Relaxed structures: phosphorene on In2Se3-oct

In the stack, the two sheets are strained by up to about 3% to share a cell.

The stack (In24P44Se36), relaxed in r2SCAN+rVV10:
104
Lattice="13.9349 0 0 7.3064 12.0031 0 0 0 26.2584" pbc="T T F"
Se 3.543 1.989 6.989
Se 10.51 1.99 6.991
Se 7.083 3.99 6.99
Se 14.05 3.99 6.99
Se 3.655 5.99 6.989
Se 10.624 5.99 6.987
Se 7.196 7.99 6.989
Se 14.163 7.992 6.99
Se 10.736 9.991 6.991
Se 17.703 9.991 6.99
Se 7.309 11.992 6.99
Se 14.277 11.992 6.987
In 2.321 0.016 8.237
In 9.288 0.015 8.236
In 5.861 2.015 8.235
In 12.828 2.017 8.237
In 9.402 4.019 8.237
In 16.369 4.017 8.237
In 5.974 6.017 8.237
In 12.941 6.017 8.236
In 9.514 8.016 8.235
In 16.48 8.018 8.237
In 13.055 10.021 8.238
In 20.023 10.018 8.237
Se 5.865 1.994 10.747
Se 2.437 3.994 10.749
Se 9.403 3.995 10.749
Se 5.977 5.997 10.748
Se 12.945 5.995 10.748
Se 9.518 7.995 10.747
Se 16.485 7.998 10.749
Se 6.088 9.996 10.748
Se 13.058 9.996 10.749
Se 16.596 11.998 10.747
Se 12.832 1.996 10.75
Se 9.631 11.997 10.75
In 1.22 1.993 12.426
In 8.186 1.99 12.433
In 4.766 3.991 12.427
In 11.721 3.992 12.429
In 8.299 5.99 12.434
In 15.268 5.996 12.427
In 4.875 7.996 12.433
In 11.838 7.99 12.425
In 8.409 9.99 12.423
In 15.383 9.997 12.433
In 11.96 11.993 12.431
In 18.912 11.996 12.431
Se 13.929 0.01 13.747
Se 6.968 0.008 13.768
Se 3.544 2.01 13.754
Se 10.502 2.015 13.763
Se 7.079 4.006 13.764
Se 14.047 4.017 13.753
Se 10.623 6.011 13.763
Se 17.584 6.011 13.752
Se 7.198 8.012 13.762
Se 14.155 8.017 13.755
Se 10.73 10.007 13.752
Se 17.7 10.016 13.766
P 8.963 0.02 17.162
P 11.006 0.858 17.18
P 5.814 1.115 17.167
P 7.861 1.949 17.159
P 2.674 2.204 17.185
P 4.72 3.046 17.166
P 13.482 3.292 17.175
P 15.527 4.137 17.17
P 10.346 4.392 17.161
P 12.394 5.228 17.162
P 7.205 5.486 17.178
P 9.246 6.323 17.173
P 4.072 6.567 17.202
P 6.107 7.411 17.188
P 14.873 7.651 17.186
P 16.913 8.493 17.175
P 11.736 8.752 17.163
P 13.781 9.586 17.164
P 8.598 9.854 17.168
P 10.643 10.689 17.182
P 19.407 10.937 17.172
P 7.512 11.784 17.202
P 8.084 2.75 19.245
P 10.124 3.587 19.248
P 12.609 6.025 19.249
P 11.516 7.952 19.248
P 8.379 9.044 19.25
P 14.001 10.393 19.248
P 16.042 11.229 19.249
P 5.597 0.314 19.254
P 0.421 0.574 19.286
P 2.462 1.406 19.272
P 11.221 1.664 19.264
P 13.262 2.501 19.266
P 4.943 3.842 19.254
P 6.985 4.673 19.256
P 15.74 4.936 19.258
P 3.847 5.767 19.28
P 14.649 6.864 19.271
P 9.474 7.118 19.257
P 6.338 8.211 19.265
P 17.138 9.305 19.253
P 19.178 10.135 19.255
P 10.862 11.48 19.268
